Relaxed structures from a DFT study of the (41-54) twin boundary in WC-type TaN

They can include metastable forms and reference structures, such as a clean host or a free molecule. Learned potentials proposed many of the starting structures, and made any amorphous part.

One form of the boundary (54 N and 54 Ta atoms), relaxed in r2SCAN:
108
Lattice="4.1164 0 0 1.9484 11.8992 0 0 0 25.0578" pbc="T T T"
Ta 1.006 0.673 0.432
N 1.945 10.562 0.411
N 3.074 1.408 0.882
Ta 4.097 3.365 0.914
Ta 3.042 6.052 1.328
N 2.044 4.082 1.363
Ta 1.966 8.752 1.715
N 5.095 6.781 1.762
N 4.021 9.483 2.128
Ta 5.042 11.474 2.133
N 1.068 0.312 2.599
Ta 2.115 2.304 2.731
Ta 1.054 5.023 3.143
N 4.168 3.033 3.183
Ta 4.047 7.738 3.503
N 3.099 5.76 3.575
N 1.973 8.466 3.921
Ta 2.985 10.417 3.863
N 5.101 11.1 4.151
Ta 4.145 1.08 4.367
N 2.302 1.973 4.871
Ta 3.196 4.02 5.032
N 1.235 4.82 5.234
Ta 1.974 6.753 5.348
N 4.11 7.585 5.622
Ta 4.927 9.531 5.573
Ta 3.027 1.61 6.819
N 3.822 3.455 6.937
Ta 2.287 10.914 7.236
N 1.124 0.954 7.433
Ta 3.166 7.979 7.575
N 4.301 10.084 7.624
Ta 4.074 5.267 8.039
N 5.232 7.3 8.157
Ta 1.024 2.678 8.593
N 2.074 4.649 8.655
Ta 4.147 11.834 9.035
N 3.133 1.919 9.089
Ta 5.181 9.106 9.376
N 2.085 11.1 9.468
N 3.098 8.39 9.849
Ta 2.044 6.41 9.851
Ta 3.08 3.725 10.333
N 4.1 5.695 10.294
Ta 4.169 0.991 10.787
N 1.038 2.987 10.766
N 2.114 0.257 11.22
Ta 3.049 10.166 11.202
Ta 4.072 7.485 11.638
N 5.1 9.442 11.639
Ta 0.999 4.792 12.082
N 2.012 6.765 12.088
Ta 2.067 2.071 12.506
N 3.066 4.068 12.517
N 4.12 1.337 12.94
Ta 5.059 11.226 12.961
Ta 1.968 8.534 13.443
N 2.99 10.491 13.411
Ta 3.023 5.848 13.857
N 4.021 7.817 13.891
Ta 4.099 3.147 14.244
N 0.969 5.118 14.291
Ta 1.023 0.425 14.662
N 2.044 2.416 14.657
N 4.997 11.587 15.127
Ta 3.949 9.595 15.26
Ta 5.01 6.876 15.672
N 1.897 8.866 15.712
Ta 2.018 4.161 16.032
N 2.966 6.14 16.104
Ta 3.08 1.482 16.392
N 4.092 3.434 16.45
N 0.963 0.799 16.68
Ta 1.92 10.819 16.895
N 3.763 9.926 17.4
Ta 2.869 7.879 17.561
N 4.83 7.08 17.762
Ta 4.091 5.147 17.877
Ta 1.138 2.369 18.102
N 1.955 4.314 18.151
Ta 3.037 10.289 19.348
N 2.243 8.445 19.466
Ta 3.778 0.985 19.765
N 4.941 10.946 19.962
Ta 2.898 3.92 20.104
N 1.764 1.816 20.153
Ta 1.99 6.632 20.568
N 0.833 4.6 20.686
Ta 5.041 9.222 21.122
N 3.991 7.25 21.184
Ta 1.918 0.065 21.564
N 2.932 9.981 21.618
Ta 0.884 2.794 21.905
N 3.98 0.799 21.997
N 2.967 3.509 22.378
Ta 4.021 5.49 22.38
N 1.965 6.204 22.823
Ta 2.985 8.174 22.861
N 5.027 8.913 23.295
Ta 1.896 10.908 23.316
Ta 3.016 1.733 23.731
N 3.951 11.642 23.749
N 0.965 2.457 24.168
Ta 1.993 4.414 24.166
N 4.053 5.134 24.617
Ta 5.066 7.107 24.611
N 2.999 7.831 25.046
Ta 3.997 9.828 25.035

The cleaved cell (110 N and 110 Ta atoms, net moment 1.5 μB), relaxed in r2SCAN:
220
Lattice="8.2328 0 0 1.9484 11.8992 0 0 0 38.5851" pbc="T T F"
Ta 1.836 8.711 6.675
N 9.082 7.076 6.763
N 9.057 10.448 7.322
N 6.225 7.89 7.773
Ta 4.487 8.878 7.817
Ta 5.15 5.907 8.022
Ta 7.266 9.898 8.129
Ta 2.042 3.035 8.288
Ta 6.098 3.142 8.278
N 3.208 5.087 8.266
N 7.073 5.106 8.253
Ta 8.041 6.975 8.329
Ta 2.976 0.385 8.634
Ta 7.192 0.374 8.587
N 4.045 2.378 8.724
N 8.206 2.411 8.66
Ta 1.882 9.606 9.128
N 7.076 11.632 9.096
N 2.97 11.592 9.152
Ta 2.882 6.829 9.467
N 8.119 8.862 9.601
N 3.853 8.808 9.68
Ta 8.13 4.244 9.881
Ta 3.998 4.156 9.987
N 4.897 6.141 10.029
N 9.14 6.14 9.963
Ta 5.051 1.431 10.379
Ta 0.919 1.452 10.393
N 1.951 3.419 10.371
N 6.078 3.444 10.386
N 2.987 0.703 10.803
N 7.107 0.715 10.812
Ta 3.936 10.619 10.846
Ta 7.972 10.625 10.855
Ta 4.965 7.943 11.285
Ta 9 7.902 11.261
N 1.839 9.927 11.335
N 5.954 9.914 11.402
Ta 1.873 5.235 11.705
Ta 6.006 5.252 11.714
N 2.881 7.21 11.711
N 6.971 7.223 11.812
Ta 7.051 2.518 12.147
N 8.055 4.498 12.127
Ta 2.933 2.499 12.169
N 3.946 4.493 12.174
N 0.872 1.779 12.592
N 4.994 1.778 12.595
Ta 5.917 11.691 12.626
Ta 10.033 11.7 12.608
Ta 2.839 9.001 13.034
Ta 6.95 8.997 13.073
N 3.854 10.985 13.056
N 7.972 10.982 13.058
Ta 3.894 6.288 13.461
Ta 8.005 6.294 13.469
N 4.892 8.274 13.473
N 9.013 8.28 13.471
Ta 0.834 3.571 13.903
Ta 4.942 3.569 13.911
N 1.839 5.558 13.896
N 5.945 5.553 13.899
N 7 2.841 14.347
Ta 1.873 0.865 14.386
Ta 5.986 0.867 14.381
N 2.884 2.835 14.362
N 3.931 0.14 14.839
N 8.046 0.142 14.827
Ta 4.859 10.07 14.83
Ta 8.988 10.075 14.822
Ta 1.799 7.36 15.205
Ta 5.906 7.352 15.235
N 2.801 9.352 15.245
N 6.921 9.347 15.258
Ta 6.958 4.641 15.638
N 7.97 6.628 15.637
Ta 2.846 4.638 15.659
N 3.856 6.631 15.65
Ta 7.999 1.938 16.134
N 0.79 3.9 16.077
N 4.879 3.918 16.091
Ta 3.882 1.922 16.174
N 1.825 1.2 16.613
N 5.955 1.198 16.615
Ta 2.753 11.135 16.64
Ta 6.892 11.126 16.626
Ta 3.811 8.4 16.973
Ta 7.945 8.417 16.967
N 4.828 10.379 17.052
N 8.956 10.43 17.077
Ta 4.853 5.707 17.447
Ta 9.004 5.672 17.352
N 1.744 7.703 17.382
N 5.88 7.667 17.43
Ta 5.89 3.038 17.836
N 2.772 5.006 17.754
N 6.914 4.984 17.771
Ta 1.824 2.98 17.913
N 7.873 2.322 18.19
Ta 2.861 0.271 18.406
N 3.809 2.233 18.37
Ta 6.952 0.361 18.502
N 6.784 11.382 18.75
Ta 5.83 9.433 18.824
Ta 1.732 9.476 18.81
N 2.649 11.418 18.838
N 3.679 8.666 19.014
N 7.866 8.679 19.028
Ta 2.709 6.74 19.105
Ta 6.974 6.741 19.106
Ta 7.887 4.031 19.5
N 9.016 5.84 19.494
N 1.389 3.173 19.978
N 6.505 0.902 20.538
Ta 2.912 2.044 20.701
Ta 5.6 2.758 20.696
Ta 4.971 5.705 20.826
Ta 6.816 11.58 20.784
N 3.897 3.951 20.871
Ta 3.274 11.424 20.886
Ta 4.13 8.652 20.99
Ta 8.182 8.864 21.011
N 3.043 6.694 21.135
Ta 1.95 4.798 21.222
N 6.992 6.732 21.151
N 6.098 9.454 21.326
N 1.963 9.591 21.312
Ta 8.308 2.22 21.83
N 3.104 0.25 21.872
N 1.986 2.947 22.414
Ta 7.254 5.002 22.356
N 6.375 2.995 22.537
Ta 2.032 7.673 22.668
N 1.01 5.73 22.802
Ta 6.185 7.701 22.774
N 5.278 5.732 22.926
Ta 5.173 10.453 23.115
Ta 9.323 10.515 23.105
N 4.124 8.414 23.206
N 8.258 8.481 23.182
Ta 2.215 1.225 23.6
N 7.236 11.191 23.634
Ta 6.286 1.247 23.685
N 3.137 11.134 23.66
N 8.354 1.945 24.082
Ta 1.188 3.94 24.082
Ta 5.219 3.928 24.097
N 4.223 1.951 24.177
N 7.318 4.659 24.546
Ta 4.192 6.626 24.528
Ta 8.324 6.653 24.518
N 3.212 4.652 24.624
N 2.147 7.383 24.923
Ta 3.158 9.362 24.917
Ta 7.284 9.392 24.921
N 6.26 7.387 24.976
N 9.349 10.099 25.349
Ta 0.18 0.162 25.367
Ta 4.284 0.171 25.389
N 5.22 10.085 25.367
N 2.227 0.888 25.823
N 6.351 0.898 25.832
Ta 7.364 2.879 25.833
Ta 3.24 2.869 25.851
N 1.179 3.597 26.275
N 5.3 3.602 26.269
Ta 2.193 5.587 26.283
Ta 6.307 5.591 26.275
N 4.253 6.324 26.717
N 8.365 6.323 26.717
Ta 5.263 8.307 26.704
Ta 9.378 8.308 26.7
N 3.208 9.033 27.139
N 7.329 9.037 27.14
Ta 4.22 11 27.145
Ta 8.339 11.004 27.146
Ta 1.218 1.804 27.586
Ta 5.338 1.806 27.594
N 2.168 11.726 27.588
N 6.285 11.727 27.594
N 3.28 2.533 28.035
N 7.401 2.537 28.029
Ta 4.286 4.518 28.026
Ta 8.398 4.519 28.019
N 2.223 5.246 28.456
N 6.344 5.247 28.456
Ta 3.257 7.235 28.477
Ta 7.376 7.236 28.48
N 5.31 7.974 28.92
N 9.427 7.975 28.919
Ta 2.218 9.937 28.928
Ta 6.334 9.936 28.927
Ta 3.331 0.742 29.364
Ta 7.447 0.745 29.367
N 4.27 10.652 29.365
N 8.386 10.658 29.365
N 1.259 1.481 29.803
N 5.375 1.479 29.807
Ta 2.263 3.457 29.776
Ta 6.381 3.455 29.777
N 4.297 4.209 30.242
N 8.415 4.212 30.237
Ta 1.235 6.172 30.219
Ta 5.349 6.173 30.221
N 3.354 6.861 30.6
N 7.472 6.862 30.606
Ta 4.27 8.851 30.678
Ta 8.387 8.858 30.682
N 6.481 9.646 31.041
N 2.374 9.653 31.05
Ta 3.191 11.567 31.092
Ta 7.311 11.558 31.097
N 3.489 0.482 31.477
N 7.61 0.491 31.481
Ta 4.287 2.392 31.527
Ta 8.424 2.399 31.528
N 2.39 3.229 31.909
N 6.518 3.232 31.91
Ta 3.133 5.106 31.862
Ta 7.246 5.103 31.861

The cleaved cell (110 N and 110 Ta atoms, net moment 0.6 μB), relaxed in r2SCAN:
220
Lattice="8.2328 0 0 1.9484 11.8992 0 0 0 38.5851" pbc="T T F"
N 6.339 7.895 7.031
Ta 4.526 8.665 6.999
N 1.784 7.828 7.145
Ta 5.221 5.877 7.293
Ta 6.121 3.152 7.543
N 3.238 5.056 7.51
N 7.196 5.183 7.49
Ta 7.011 9.926 7.479
Ta 2.054 3.082 7.557
Ta 8.226 7.152 7.709
Ta 2.956 0.437 7.884
Ta 7.13 0.428 7.937
N 8.207 2.455 7.934
N 4.043 2.405 8.002
Ta 1.823 9.598 8.308
N 2.922 11.601 8.389
N 7.043 11.697 8.386
Ta 2.88 6.829 8.713
N 3.835 8.787 8.854
N 8.113 8.889 8.874
Ta 8.125 4.282 9.143
Ta 3.999 4.173 9.264
N 4.919 6.143 9.294
N 9.136 6.177 9.283
N 1.942 3.445 9.641
Ta 0.91 1.474 9.651
Ta 5.022 1.47 9.662
N 6.082 3.471 9.652
N 2.958 0.716 10.064
N 7.083 0.749 10.07
Ta 3.914 10.626 10.067
Ta 7.963 10.642 10.112
Ta 4.952 7.95 10.532
Ta 9.002 7.937 10.549
N 1.834 9.939 10.526
N 5.936 9.932 10.653
Ta 1.869 5.257 10.982
Ta 6.004 5.271 10.98
N 2.886 7.233 10.974
N 6.965 7.248 11.083
Ta 2.918 2.521 11.437
Ta 7.043 2.543 11.416
N 3.937 4.515 11.444
N 8.049 4.521 11.402
N 0.857 1.798 11.855
N 4.98 1.801 11.865
Ta 5.898 11.709 11.88
Ta 10.023 11.717 11.858
Ta 2.835 9.021 12.281
Ta 6.934 9.017 12.33
N 3.838 11.001 12.295
N 7.961 11 12.311
Ta 3.889 6.312 12.726
Ta 7.995 6.314 12.738
N 4.88 8.296 12.73
N 9.006 8.306 12.733
Ta 0.824 3.591 13.17
Ta 4.932 3.591 13.178
N 1.831 5.581 13.165
N 5.937 5.577 13.168
Ta 1.86 0.883 13.643
Ta 5.975 0.886 13.64
N 2.873 2.855 13.627
N 6.989 2.861 13.614
N 3.918 0.159 14.094
N 8.034 0.16 14.081
Ta 4.847 10.09 14.086
Ta 8.98 10.097 14.077
Ta 1.792 7.383 14.467
Ta 5.897 7.375 14.498
N 2.792 9.374 14.5
N 6.911 9.368 14.515
Ta 2.836 4.66 14.925
Ta 6.948 4.662 14.905
N 3.847 6.653 14.913
N 7.962 6.651 14.9
N 0.78 3.92 15.341
Ta 3.871 1.942 15.435
Ta 7.988 1.957 15.396
N 4.869 3.939 15.355
N 1.814 1.22 15.872
N 5.945 1.218 15.874
Ta 6.882 11.146 15.884
Ta 2.743 11.156 15.898
Ta 3.802 8.422 16.234
Ta 7.936 8.44 16.227
N 4.818 10.4 16.308
N 8.946 10.45 16.333
Ta 8.995 5.693 16.616
N 1.735 7.725 16.642
Ta 4.845 5.729 16.712
N 5.871 7.689 16.691
N 2.763 5.027 17.018
N 6.905 5.005 17.035
Ta 5.879 3.058 17.1
Ta 1.814 3 17.175
N 7.863 2.341 17.451
N 3.799 2.253 17.629
Ta 2.85 0.291 17.665
Ta 6.942 0.381 17.761
N 6.775 11.403 18.008
Ta 1.723 9.498 18.069
Ta 5.821 9.455 18.083
N 2.64 11.439 18.097
N 3.67 8.689 18.274
N 7.857 8.702 18.288
Ta 2.7 6.763 18.368
Ta 6.966 6.764 18.367
Ta 7.878 4.051 18.763
N 9.006 5.862 18.756
N 1.38 3.194 19.24
N 6.495 0.924 19.796
Ta 2.903 2.065 19.964
Ta 5.591 2.779 19.96
Ta 6.805 11.603 20.043
N 3.887 3.97 20.133
Ta 4.96 5.725 20.087
Ta 3.267 11.445 20.147
Ta 4.122 8.675 20.251
Ta 8.173 8.89 20.271
N 3.034 6.716 20.396
N 6.981 6.751 20.411
Ta 1.939 4.819 20.484
N 6.089 9.477 20.588
N 1.954 9.614 20.574
N 3.095 0.273 21.136
Ta 8.298 2.239 21.094
Ta 7.244 5.021 21.617
N 1.976 2.968 21.676
N 6.365 3.014 21.801
Ta 2.023 7.697 21.928
Ta 6.176 7.722 22.033
N 1.001 5.751 22.062
N 5.269 5.752 22.187
N 8.249 8.503 22.44
Ta 5.164 10.476 22.378
Ta 9.314 10.539 22.367
N 4.115 8.436 22.466
Ta 2.207 1.248 22.866
N 3.129 11.158 22.923
N 7.228 11.215 22.897
Ta 6.277 1.27 22.952
N 8.346 1.967 23.347
Ta 1.179 3.961 23.346
N 4.215 1.974 23.444
Ta 5.21 3.947 23.362
N 7.308 4.679 23.806
Ta 4.183 6.646 23.788
Ta 8.314 6.673 23.775
N 3.204 4.672 23.888
N 2.139 7.404 24.18
N 6.249 7.408 24.232
Ta 3.149 9.385 24.177
Ta 7.274 9.416 24.18
Ta 0.172 0.185 24.632
N 5.21 10.11 24.628
N 9.34 10.124 24.61
Ta 4.276 0.194 24.654
N 2.218 0.911 25.09
N 6.342 0.921 25.099
Ta 3.233 2.891 25.12
Ta 7.354 2.9 25.1
N 1.173 3.621 25.539
N 5.29 3.624 25.539
Ta 2.187 5.609 25.543
Ta 6.295 5.609 25.533
N 4.243 6.344 25.976
N 8.357 6.339 25.966
Ta 5.253 8.329 25.96
Ta 9.37 8.331 25.954
N 3.197 9.051 26.404
N 7.32 9.059 26.39
Ta 4.208 11.023 26.409
Ta 8.329 11.028 26.412
Ta 1.206 1.826 26.856
Ta 5.332 1.832 26.868
N 2.154 11.75 26.855
N 6.274 11.757 26.854
N 3.275 2.559 27.305
N 7.391 2.56 27.304
Ta 4.282 4.544 27.306
Ta 8.39 4.539 27.278
N 2.228 5.277 27.718
N 6.333 5.263 27.728
Ta 3.249 7.267 27.732
Ta 7.347 7.25 27.706
N 9.412 7.994 28.145
N 5.306 7.991 28.167
Ta 2.206 9.948 28.19
Ta 6.322 9.966 28.173
Ta 3.316 0.771 28.627
Ta 7.435 0.763 28.64
N 4.249 10.691 28.63
N 8.374 10.691 28.633
Ta 2.265 3.477 29.049
N 1.25 1.493 29.063
N 5.37 1.5 29.093
Ta 6.382 3.487 29.076
Ta 1.204 6.21 29.436
N 4.309 4.231 29.52
N 8.419 4.229 29.49
Ta 5.352 6.193 29.499
N 7.427 6.89 29.813
N 3.291 6.944 29.944
Ta 8.356 8.86 29.921
Ta 4.361 8.9 29.998
N 2.334 9.574 30.311
N 6.416 9.665 30.283
Ta 3.199 11.573 30.368
Ta 7.265 11.571 30.366
N 3.443 0.513 30.738
N 7.617 0.498 30.752
Ta 4.275 2.417 30.817
Ta 8.432 2.399 30.793
N 2.357 3.202 31.159
N 6.602 3.294 31.22
Ta 3.133 5.109 31.198
Ta 7.362 5.16 31.155
Ta 2.113 7.852 31.543
N 1.273 5.99 31.586
